Relaxed structures from a DFT study of an O vacancy near the interface of amorphous HfO2 on monolayer WS2

They can include metastable forms and reference structures, such as a clean host or a free molecule. Learned potentials proposed many of the starting structures, and made any amorphous part.

A periodic cell (H16Hf92O191S64W32, charge +1, net moment 1 μB), relaxed in HSE06+D3(BJ):
395
Lattice="12.6809 10.9819 0 -12.6808 10.9819 0 0 0 19.6542" pbc="T T T"
S 1.305 1.364 1.536
S -3.441 4.099 1.534
S -0.27 4.102 1.534
S -1.857 6.843 1.51
S -5.044 6.855 1.517
S 1.314 6.852 1.527
S 7.636 6.858 1.514
S -9.781 9.611 1.527
S -6.628 9.608 1.544
S -3.448 9.62 1.542
S -0.261 9.612 1.508
S 2.901 9.615 1.534
S 6.05 9.612 1.55
S 9.231 9.623 1.536
S -8.216 12.35 1.539
S -5.045 12.346 1.523
S 1.309 12.346 1.543
S 7.635 12.348 1.528
S 4.464 12.351 1.546
S -6.631 15.089 1.527
S -3.44 15.079 1.529
S -0.267 15.081 1.533
S 6.049 15.089 1.533
S -1.858 17.826 1.504
S 1.315 17.832 1.523
S -0.264 20.594 1.505
S 2.885 4.106 1.554
S 4.457 6.87 1.553
S -1.855 12.352 1.551
S 10.824 12.355 1.554
S 2.886 15.085 1.559
S 4.458 17.849 1.555
W -1.848 19.662 3.046
W -0.273 0.441 3.086
W -1.858 3.206 3.096
W 1.304 3.189 3.1
W -6.622 5.943 3.08
W -3.455 5.943 3.063
W -0.273 5.939 3.075
W 2.889 5.94 3.095
W 6.058 5.942 3.076
W -8.207 8.693 3.094
W -5.045 8.681 3.072
W -1.844 8.679 3.051
W 1.312 8.684 3.07
W 4.474 8.693 3.098
W 7.636 8.682 3.071
W -9.798 11.433 3.091
W -6.626 11.435 3.088
W -3.46 11.442 3.08
W -0.272 11.421 3.088
W 2.885 11.434 3.101
W 6.054 11.437 3.094
W 9.222 11.443 3.084
W -8.206 14.177 3.092
W -5.039 14.179 3.07
W -1.857 14.186 3.093
W 1.304 14.171 3.106
W 4.475 14.177 3.099
W 7.641 14.181 3.075
W -3.456 16.923 3.057
W -0.273 16.92 3.069
W 2.888 16.922 3.095
W 1.311 19.665 3.065
S 1.292 1.352 4.638
S -3.457 4.124 4.629
S -0.274 4.125 4.643
S -5.032 6.858 4.621
S -1.872 6.856 4.602
S 1.307 6.859 4.633
S 4.483 6.855 4.638
S 7.649 6.856 4.617
S -9.799 9.597 4.634
S -6.613 9.601 4.643
S -3.44 9.577 4.584
S -0.269 9.578 4.608
S 2.883 9.595 4.642
S 6.068 9.6 4.646
S 9.24 9.576 4.585
S -8.211 12.346 4.642
S -1.877 12.342 4.633
S 1.292 12.334 4.647
S 10.807 12.346 4.639
S -5.044 12.357 4.633
S 7.637 12.358 4.637
S -6.613 15.099 4.627
S -3.457 15.105 4.624
S -0.278 15.111 4.64
S 6.067 15.101 4.633
S -1.875 17.835 4.594
S 1.305 17.841 4.629
S 4.482 17.84 4.639
S -0.271 20.559 4.603
S 2.897 4.109 4.651
S 4.473 12.348 4.652
S 2.897 15.096 4.655
H -3.608 10.061 6.702
H 9.025 10.107 6.697
H -1.391 18.374 6.915
H -1.382 7.413 6.958
H -3.694 14.369 7.138
H -3.703 3.439 7.176
O -0.799 10.646 7.279
O 11.935 10.735 7.289
O 2.48 13.063 7.267
O -0.535 18.486 7.338
O -0.526 7.501 7.386
O -3.541 10.745 7.372
O 9.17 10.769 7.376
O -10.411 12.796 7.361
O -0.657 13.552 7.361
H -6.382 16.41 7.449
H 6.27 16.399 7.42
O -5.95 6.261 7.539
O -0.62 2.582 7.555
O 6.688 6.304 7.578
Hf -1.975 12.158 7.554
Hf 10.699 12.207 7.582
O 1.567 15.754 7.65
O 3.609 17.558 7.644
O 1.597 4.686 7.693
O 3.595 6.629 7.671
O -8.301 9.691 7.764
O 4.293 9.824 7.849
O -7.378 14.837 7.828
O 5.318 14.866 7.828
O -3.771 13.776 7.899
O 8.923 13.825 7.937
O -10.739 9.777 7.952
O 1.897 9.795 7.99
O -7.434 12.011 8.146
Hf -9.422 11.408 8.242
Hf 3.61 4.765 8.341
Hf 3.08 11.534 8.348
O 5.162 12.1 8.29
Hf 3.571 15.676 8.315
Hf -0.028 20.271 8.344
O -1.667 5.014 8.391
Hf -0.032 9.286 8.43
Hf 1.001 13.852 8.367
O -1.683 16.014 8.365
Hf 1.058 2.871 8.504
O -5.067 8.899 8.513
O 7.549 8.995 8.506
Hf 0.097 5.828 8.619
Hf -9.426 8.185 8.618
Hf -6.057 13.573 8.643
Hf 0.097 16.825 8.606
Hf 3.236 8.254 8.657
Hf 6.579 13.589 8.693
Hf -6.637 10.13 8.798
Hf 5.965 10.235 8.868
O 1.284 7.528 9.094
O 1.27 18.547 9.081
Hf -5.482 6.948 9.276
Hf 7.19 7.065 9.274
O -5.176 11.612 9.259
O 7.488 11.671 9.269
O 1.046 12.11 9.322
O -1.956 8.833 9.442
Hf -3.559 10.031 9.434
Hf 9.096 10.06 9.427
O -1.968 19.831 9.394
O -3.555 6.44 9.464
O -2.222 11.695 9.455
O 10.442 11.718 9.467
O -3.593 17.427 9.457
O 2.952 3.202 9.615
O -7.371 8.043 9.562
O 5.285 8.099 9.587
O 2.944 14.189 9.633
O -5.197 15.357 9.56
Hf -3.069 15.403 9.63
O 7.47 15.44 9.601
Hf -3.072 4.419 9.655
O 0.528 15.254 9.905
O 0.575 4.285 9.984
O 3.704 5.542 10.218
O -9.675 11.245 10.224
O 3.706 16.528 10.195
O 3.165 11.173 10.349
O 0.416 20.84 10.261
O 0.446 9.717 10.382
O -0.487 6.556 10.488
O -6.735 13.502 10.488
O -0.456 17.573 10.502
O -1.577 3.216 10.643
O 5.95 13.546 10.556
O -1.597 14.192 10.618
O -9.621 8.346 10.732
O -6.988 10.592 10.688
O 3.054 8.3 10.775
O 5.785 10.577 10.803
O -4.213 8.543 10.899
O 8.457 8.554 10.869
Hf -2.458 18.348 10.948
Hf -2.46 7.359 10.983
O -4.15 13.607 11.02
O 8.541 13.654 11.027
O -6.205 6.233 11.144
O 6.473 6.209 11.08
Hf 0.878 7.96 11.215
Hf 1.169 11.517 11.216
Hf -11.57 11.567 11.24
Hf 0.842 19.067 11.172
Hf 4.617 7.003 11.321
O -3.804 10.924 11.334
O 8.861 10.942 11.338
Hf -2.382 12.553 11.336
Hf 4.604 17.973 11.307
O -2.432 5.357 11.426
Hf -5.591 12.024 11.398
Hf 10.278 12.573 11.352
O -2.417 16.35 11.381
Hf 2.943 4.011 11.505
Hf 7.087 12.056 11.459
Hf 2.983 14.954 11.511
Hf -5.847 15.119 11.555
Hf 6.849 15.157 11.61
Hf -0.495 4.7 11.713
Hf -0.476 15.676 11.669
Hf -8.686 10.216 11.777
Hf 4.037 10.216 11.894
O 1.512 5.433 12.021
O 1.532 16.33 12.011
O 1.782 2.317 12.123
O 1.813 13.278 12.136
O -1.045 19.326 12.128
O -0.66 0.78 12.225
O -1.033 8.272 12.163
O -0.639 11.761 12.212
O -7.793 15.195 12.311
O 4.91 15.226 12.344
O -10.68 10.248 12.43
O 5.215 8.611 12.516
O -7.525 8.651 12.479
O 2.077 10.25 12.517
Hf -4.387 9.311 12.794
Hf 8.267 9.308 12.786
O -3.384 7.412 13.041
O -8.187 11.603 13.01
O -5.826 13.389 13.022
O -4.503 15.655 13.032
O -3.385 18.392 12.999
O 1.524 18.868 13.002
O -4.485 4.699 13.086
O 1.534 7.892 13.065
O -5.607 10.844 13.126
O 4.569 11.646 13.063
O 6.885 13.423 13.075
O 3.776 6.535 13.155
O 7.135 10.881 13.207
O 3.774 17.54 13.157
O -2.871 12.684 13.311
O 9.806 12.703 13.33
O -0.37 3.587 13.42
O -0.374 14.567 13.388
O 9.949 9.846 13.559
O -2.708 9.851 13.562
O -0.497 17.146 13.63
O 2.791 4.032 13.712
O -0.485 6.156 13.691
O 2.821 15 13.729
Hf 1.801 6.089 14.027
Hf 1.808 17.059 13.989
Hf -1.608 7.967 14.098
Hf -1.619 18.942 14.074
Hf 1.329 2.612 14.187
O -6.649 5.997 14.236
O 6.034 5.967 14.208
Hf -1.48 11.372 14.159
Hf 11.168 11.361 14.177
Hf 1.343 13.593 14.17
Hf -7.645 7.792 14.332
Hf -4.144 14 14.285
Hf 8.548 14.027 14.335
Hf -4.612 6.315 14.443
Hf 5.035 7.752 14.363
O -5.491 8.339 14.402
O 7.196 8.319 14.403
Hf 1.621 9.465 14.417
Hf -6.805 11.883 14.405
Hf -4.614 17.273 14.4
Hf 1.606 20.434 14.382
Hf 4.653 4.487 14.465
Hf 5.919 11.896 14.482
Hf 4.664 15.479 14.497
O -0.409 9.618 14.557
O -0.425 20.589 14.552
O -10.97 11.526 14.665
O 1.724 11.536 14.703
O -9.133 9.11 14.847
O 3.575 9.105 14.868
O -7.892 13.488 15.136
O -2.676 17.167 15.136
Hf -1.102 4.801 15.231
O -2.664 6.199 15.186
O 4.816 13.505 15.184
Hf -1.108 15.771 15.164
O 0.95 15.557 15.323
O -0.229 1.759 15.384
O 0.959 4.568 15.362
O 1.347 7.551 15.404
O -0.224 12.762 15.37
O 1.353 18.532 15.357
O -2.479 3.289 15.501
O 3.459 5.859 15.492
O -5.167 12.762 15.514
O -2.494 14.269 15.457
O -4.862 15.521 15.51
O 3.433 16.821 15.499
O -4.857 4.565 15.556
O -6.972 10.312 15.637
O 7.537 12.794 15.578
O 5.726 10.314 15.692
O -2.481 11.543 15.83
O 10.188 11.534 15.848
O -2.678 8.72 15.907
O 9.957 8.719 15.897
O 2.27 2.591 16.13
O 2.276 13.588 16.137
O -7.451 7.831 16.369
O 5.265 7.818 16.388
O -0.691 17.544 16.399
O -0.669 6.521 16.496
O 7.867 6.943 16.484
O -4.825 6.983 16.517
Hf -5.633 8.931 16.592
Hf 7.086 8.911 16.611
O -11.039 9.674 16.637
O -7.384 15.495 16.601
O 5.297 15.524 16.634
O 1.67 9.685 16.673
Hf -11.396 11.704 16.729
Hf 1.3 11.721 16.746
Hf -8.799 9.511 16.855
Hf 3.912 9.52 16.877
Hf -1.444 2.091 17.08
Hf -1.449 13.089 17.05
Hf -8.432 13.432 17.105
Hf 4.244 13.455 17.137
Hf -2.5 18.096 17.119
O -0.829 4.073 17.203
Hf -2.472 7.139 17.161
O -4.587 10.519 17.164
O 8.09 10.536 17.197
O -0.846 15.085 17.152
Hf 0.827 18.715 17.24
Hf 1.246 3.981 17.33
Hf 0.86 7.731 17.286
O -9.339 11.517 17.308
O 3.356 11.531 17.331
Hf 1.231 14.984 17.3
Hf -5.464 16.057 17.333
Hf -5.467 5.105 17.373
Hf -2.393 10.201 17.373
Hf 10.264 10.185 17.381
O -0.594 11.134 17.434
O 12.074 11.11 17.441
Hf 3.82 5.987 17.471
Hf -4.921 12.537 17.485
Hf 7.756 12.556 17.549
Hf 3.804 16.983 17.468
O 3.084 7.916 17.823
O 3.055 18.908 17.815
O 1.669 5.918 17.883
O -6.862 12.544 17.92
O 1.627 16.92 17.857
O 0.573 2.204 18.038
O -1.014 8.476 17.965
O 5.813 12.573 17.961
O 0.553 13.222 18.028
O -1.061 19.432 17.953
O 3.274 3.988 18.059
O -7.045 9.504 18.137
O -4.847 14.416 18.125
O 3.251 15.002 18.068
O 5.666 9.458 18.166
O -2.933 12.266 18.198
O 9.752 12.269 18.227
O 7.828 14.443 18.17
O -3.508 16.645 18.242
O -3.501 5.683 18.26
O 8.98 8.514 18.272
O -3.628 8.551 18.313
O -7.011 6.115 18.543
O 5.685 6.07 18.536
H 5.852 10.328 18.539
H -6.875 10.394 18.473
H -3.134 4.895 18.667
H -3.138 15.862 18.655
H 5.852 6.828 19.1
H -6.854 6.876 19.106
H 8.868 8.377 19.214
H -3.701 8.44 19.262

A periodic cell (H16Hf92O191S64W32), relaxed in HSE06+D3(BJ):
395
Lattice="12.6809 10.9819 0 -12.6808 10.9819 0 0 0 19.6542" pbc="T T T"
S 1.295 1.343 1.54
S -3.453 4.079 1.532
S -0.28 4.08 1.537
S -5.056 6.834 1.52
S -1.868 6.823 1.514
S 1.301 6.829 1.533
S 7.622 6.835 1.518
S -9.791 9.591 1.529
S -6.64 9.586 1.549
S -3.46 9.597 1.549
S -0.275 9.588 1.514
S 2.887 9.589 1.538
S 9.217 9.597 1.539
S -8.229 12.327 1.544
S -5.058 12.323 1.528
S 1.296 12.321 1.544
S 4.45 12.326 1.545
S 7.622 12.324 1.526
S -6.645 15.066 1.531
S -3.453 15.057 1.531
S -0.281 15.058 1.533
S 6.036 15.067 1.53
S -1.871 17.803 1.505
S 1.303 17.809 1.521
S -0.276 20.572 1.504
S 2.872 4.082 1.56
S 4.443 6.845 1.558
S 6.037 9.586 1.552
S -1.868 12.328 1.554
S 10.812 12.332 1.551
S 2.872 15.061 1.557
S 4.446 17.826 1.554
W -1.858 19.639 3.047
W -0.285 0.418 3.086
W -1.87 3.184 3.094
W 1.292 3.165 3.107
W -6.635 5.92 3.079
W -3.467 5.92 3.064
W -0.285 5.916 3.079
W 2.876 5.916 3.101
W 6.046 5.919 3.08
W -8.22 8.67 3.096
W -5.058 8.658 3.077
W -1.857 8.657 3.057
W 1.299 8.661 3.075
W 4.461 8.669 3.102
W 7.624 8.659 3.075
W -9.81 11.411 3.097
W -6.639 11.412 3.093
W -3.472 11.42 3.086
W -0.285 11.399 3.092
W 2.872 11.411 3.103
W 6.042 11.413 3.093
W 9.209 11.42 3.082
W 1.291 14.148 3.105
W -8.219 14.154 3.098
W -5.052 14.157 3.072
W -1.869 14.164 3.094
W 4.462 14.154 3.097
W 7.629 14.158 3.072
W -3.467 16.901 3.059
W -0.285 16.898 3.069
W 2.876 16.898 3.093
W 1.299 19.642 3.063
S 1.278 1.327 4.645
S -3.47 4.1 4.627
S -0.289 4.101 4.646
S -5.046 6.833 4.623
S -1.886 6.831 4.607
S 1.294 6.835 4.639
S 4.471 6.831 4.643
S 7.638 6.833 4.62
S -9.813 9.571 4.636
S -6.628 9.578 4.647
S -3.454 9.555 4.591
S -0.282 9.557 4.614
S 2.87 9.573 4.646
S 6.056 9.579 4.648
S 9.23 9.555 4.586
S -8.223 12.323 4.649
S -5.058 12.336 4.637
S -1.888 12.323 4.636
S 1.28 12.312 4.649
S 7.625 12.336 4.635
S 10.794 12.325 4.634
S -6.625 15.076 4.631
S -3.469 15.083 4.626
S -0.289 15.089 4.64
S 6.055 15.077 4.631
S -1.885 17.813 4.597
S 1.293 17.819 4.628
S 4.468 17.815 4.639
S -0.281 20.536 4.601
S 2.884 4.086 4.657
S 4.461 12.326 4.651
S 2.884 15.072 4.653
H -3.634 10.092 6.7
H 9.024 10.098 6.702
H -1.406 18.412 6.947
H -1.411 7.406 6.994
H -3.683 14.386 7.149
H -3.709 3.426 7.157
O 11.848 10.678 7.222
O -0.799 10.651 7.287
O -10.335 12.94 7.295
O 2.463 13.042 7.254
O -0.539 7.499 7.387
O -3.544 10.775 7.368
O 9.114 10.78 7.371
O -0.652 13.562 7.357
H 6.273 16.414 7.446
O -0.541 18.513 7.35
O -0.626 2.553 7.498
H 6.278 5.439 7.458
O -5.963 6.287 7.553
O 6.7 6.304 7.572
Hf -1.969 12.168 7.564
Hf 10.684 12.191 7.567
O 1.575 15.766 7.648
O 1.601 4.717 7.693
O 3.614 6.635 7.663
O 3.607 17.593 7.668
O -8.349 9.765 7.803
O 4.287 9.817 7.847
O -7.373 14.863 7.814
O 5.309 14.876 7.826
O -10.771 9.807 7.935
O -3.757 13.8 7.915
O 8.915 13.814 7.919
O 1.89 9.789 7.986
O -7.483 12.064 8.22
Hf 3.58 4.749 8.322
Hf -9.53 11.491 8.299
Hf 3.07 11.524 8.343
O 5.151 12.096 8.283
Hf 3.573 15.706 8.325
O -1.669 5.006 8.37
Hf -0.039 9.28 8.432
Hf 1.009 13.86 8.364
O -1.681 16.029 8.363
Hf -0.036 20.312 8.358
Hf 1.025 2.803 8.504
O -5.108 8.955 8.508
O 7.537 8.988 8.511
Hf 0.11 5.81 8.601
Hf -9.442 8.234 8.624
Hf 0.098 16.843 8.605
Hf 3.238 8.24 8.658
Hf -6.089 13.591 8.659
Hf 6.57 13.59 8.689
Hf -6.688 10.193 8.837
Hf 5.957 10.232 8.869
O 1.284 7.521 9.088
O 1.262 18.571 9.077
Hf -5.488 7.012 9.273
Hf 7.184 7.055 9.277
O -5.188 11.648 9.265
O 7.476 11.673 9.272
O 1.033 12.117 9.324
O -3.571 6.446 9.447
O -1.978 8.847 9.431
Hf -3.584 10.053 9.43
Hf 9.083 10.057 9.425
O -1.984 19.834 9.404
O -2.229 11.704 9.461
O 10.423 11.708 9.454
O -3.593 17.434 9.455
O 2.988 3.214 9.623
Hf -3.076 4.423 9.632
O -7.385 8.072 9.569
O 5.279 8.096 9.594
O 2.938 14.195 9.622
O -5.201 15.381 9.574
Hf -3.071 15.411 9.624
O 7.47 15.41 9.588
O 0.525 15.264 9.897
O 0.58 4.273 9.973
O 3.683 5.571 10.202
O 3.716 16.514 10.211
O -9.582 11.202 10.292
O 3.154 11.173 10.345
O 0.406 20.826 10.287
O 0.443 9.706 10.382
O -0.495 6.554 10.473
O -6.737 13.526 10.517
O -0.45 17.575 10.504
O -1.592 3.223 10.617
O 5.942 13.543 10.554
O -1.594 14.195 10.614
O 3.054 19.31 10.737
O 3.048 8.304 10.783
O -6.947 10.585 10.752
O 5.776 10.58 10.802
O -4.23 8.546 10.884
O 8.452 8.552 10.876
Hf -2.458 18.354 10.947
Hf -2.468 7.363 10.964
O -4.148 13.627 11.036
O 8.537 13.648 11.034
O -6.203 6.232 11.117
O 6.475 6.223 11.095
Hf -11.54 11.609 11.136
Hf 0.879 7.941 11.209
Hf 1.159 11.512 11.213
Hf 0.852 19.077 11.174
Hf -8.074 7.002 11.298
Hf 4.609 6.995 11.324
O -3.816 10.932 11.334
O 8.862 10.94 11.335
Hf -2.39 12.565 11.339
Hf 10.292 12.568 11.333
O -2.439 5.361 11.407
Hf -5.597 12.043 11.42
O -2.416 16.354 11.379
Hf 2.939 4.021 11.484
Hf 7.09 12.058 11.453
Hf 2.991 14.945 11.509
Hf -5.843 15.14 11.566
Hf 6.856 15.155 11.593
Hf -0.498 4.698 11.686
Hf -0.474 15.678 11.663
Hf -8.693 10.216 11.837
Hf 4.03 10.214 11.888
O 1.504 5.456 12.008
O 1.536 16.308 12.015
O 1.799 2.326 12.121
O 1.811 13.272 12.135
O -1.047 19.318 12.133
O -0.643 0.805 12.193
O -1.042 8.269 12.151
O -0.648 11.762 12.214
O 4.884 4.25 12.307
O 4.919 15.213 12.347
O -10.673 10.226 12.427
O -7.498 8.631 12.492
O 5.21 8.616 12.516
O 2.074 10.26 12.521
Hf -4.405 9.315 12.786
Hf 8.278 9.315 12.786
O -3.395 7.416 13.027
O -8.171 11.623 13.044
O -5.826 13.413 13.044
O -4.495 15.671 13.046
O -3.384 18.398 13.008
O 1.525 18.851 13.005
O -4.482 4.699 13.077
O 1.525 7.901 13.065
O 4.563 11.641 13.066
O 6.883 13.422 13.073
O 3.776 17.527 13.146
O 3.772 6.55 13.17
O -5.581 10.869 13.163
O 7.135 10.88 13.201
O -2.875 12.691 13.317
O 9.816 12.704 13.316
O -0.365 3.602 13.405
O -0.375 14.566 13.388
O -2.72 9.852 13.553
O 9.963 9.854 13.55
O -0.493 17.143 13.634
O 2.788 4.05 13.706
O -0.486 6.171 13.694
O 2.828 14.989 13.732
Hf 1.795 6.093 14.021
Hf 1.814 17.055 13.985
Hf -1.617 7.971 14.083
Hf 11.196 11.368 14.142
Hf -1.608 18.945 14.071
Hf 1.339 2.612 14.163
O -6.641 5.985 14.231
O 6.035 5.979 14.217
Hf -1.491 11.371 14.156
Hf 1.342 13.591 14.167
Hf -7.651 7.768 14.334
Hf -4.142 14.015 14.294
Hf 8.556 14.023 14.317
Hf -4.609 6.313 14.435
Hf 5.037 7.766 14.361
O -5.491 8.339 14.407
O 7.199 8.33 14.41
Hf 1.616 9.468 14.416
Hf -6.794 11.897 14.429
Hf -4.61 17.285 14.41
Hf 1.618 20.442 14.357
Hf 4.647 4.501 14.461
Hf 5.919 11.895 14.472
Hf 4.671 15.467 14.487
O -0.412 20.592 14.545
O -0.417 9.618 14.552
O -10.955 11.53 14.66
O 1.724 11.538 14.707
O -9.119 9.113 14.838
O 3.568 9.108 14.872
O -7.881 13.511 15.145
O -2.671 17.168 15.144
Hf -1.099 4.806 15.219
O -2.661 6.208 15.177
O 4.819 13.5 15.185
Hf -1.101 15.774 15.165
O 0.957 15.555 15.324
O -0.217 1.766 15.364
O 0.957 4.576 15.355
O 1.347 7.555 15.406
O -0.225 12.76 15.371
O 1.367 18.534 15.354
O -2.473 3.293 15.486
O 3.45 5.856 15.501
O -5.157 12.781 15.536
O -2.488 14.273 15.464
O -4.856 15.533 15.523
O 3.453 16.83 15.489
O -4.845 4.563 15.55
O 7.543 12.796 15.569
O -6.969 10.327 15.663
O 5.723 10.314 15.685
O -2.482 11.544 15.833
O 10.211 11.535 15.822
O -2.688 8.728 15.907
O 9.971 8.717 15.887
O 2.28 2.601 16.12
O 2.28 13.587 16.138
O -7.441 7.833 16.369
O 5.26 7.824 16.392
O -0.679 17.542 16.403
O -0.672 6.52 16.502
O -4.821 6.98 16.514
O 7.869 6.957 16.495
Hf -5.625 8.933 16.589
Hf 7.082 8.919 16.606
O -11.021 9.68 16.635
O -7.38 15.512 16.613
O 5.305 15.519 16.632
O 1.664 9.688 16.676
Hf -11.382 11.709 16.715
Hf 1.299 11.722 16.747
Hf -8.79 9.52 16.847
Hf 3.907 9.521 16.877
Hf -1.434 2.091 17.056
Hf -1.447 13.093 17.051
Hf -8.43 13.447 17.108
Hf 4.248 13.451 17.135
Hf -2.485 18.103 17.119
O -0.827 4.073 17.192
Hf -2.475 7.142 17.153
O -4.589 10.528 17.179
O 8.098 10.539 17.178
O -0.839 15.086 17.156
Hf 0.844 18.721 17.231
Hf 1.248 3.987 17.317
Hf 0.856 7.732 17.285
O -9.329 11.526 17.305
O 3.355 11.532 17.337
Hf 1.238 14.985 17.3
Hf -5.463 16.07 17.342
Hf -5.461 5.102 17.363
Hf -2.397 10.205 17.373
Hf 10.28 10.191 17.354
O -0.597 11.138 17.439
O 12.087 11.116 17.428
Hf 3.821 5.992 17.473
Hf -4.921 12.548 17.503
Hf 7.764 12.558 17.535
Hf 3.814 16.986 17.461
O 3.081 7.922 17.831
O 3.067 18.91 17.811
O 1.667 5.922 17.885
O -6.863 12.562 17.932
O 1.642 16.922 17.851
O -1.042 19.441 17.941
O 0.581 2.209 18.025
O -1.021 8.481 17.962
O 5.819 12.566 17.955
O 0.558 13.224 18.032
O 3.273 3.996 18.065
O -7.037 9.487 18.145
O -4.847 14.43 18.142
O 3.26 15.002 18.066
O 5.665 9.48 18.163
O -2.93 12.278 18.203
O 9.76 12.272 18.205
O 7.83 14.441 18.168
O -3.496 16.653 18.244
O -3.495 5.68 18.255
O -3.636 8.549 18.31
O 9.008 8.53 18.272
O -7.003 6.118 18.541
O 5.687 6.087 18.545
H -6.861 10.37 18.493
H 5.844 10.363 18.512
H -3.127 15.864 18.645
H -3.123 4.889 18.651
H -6.843 6.899 19.074
H 5.853 6.853 19.098
H 8.914 8.414 19.218
H -3.715 8.44 19.258
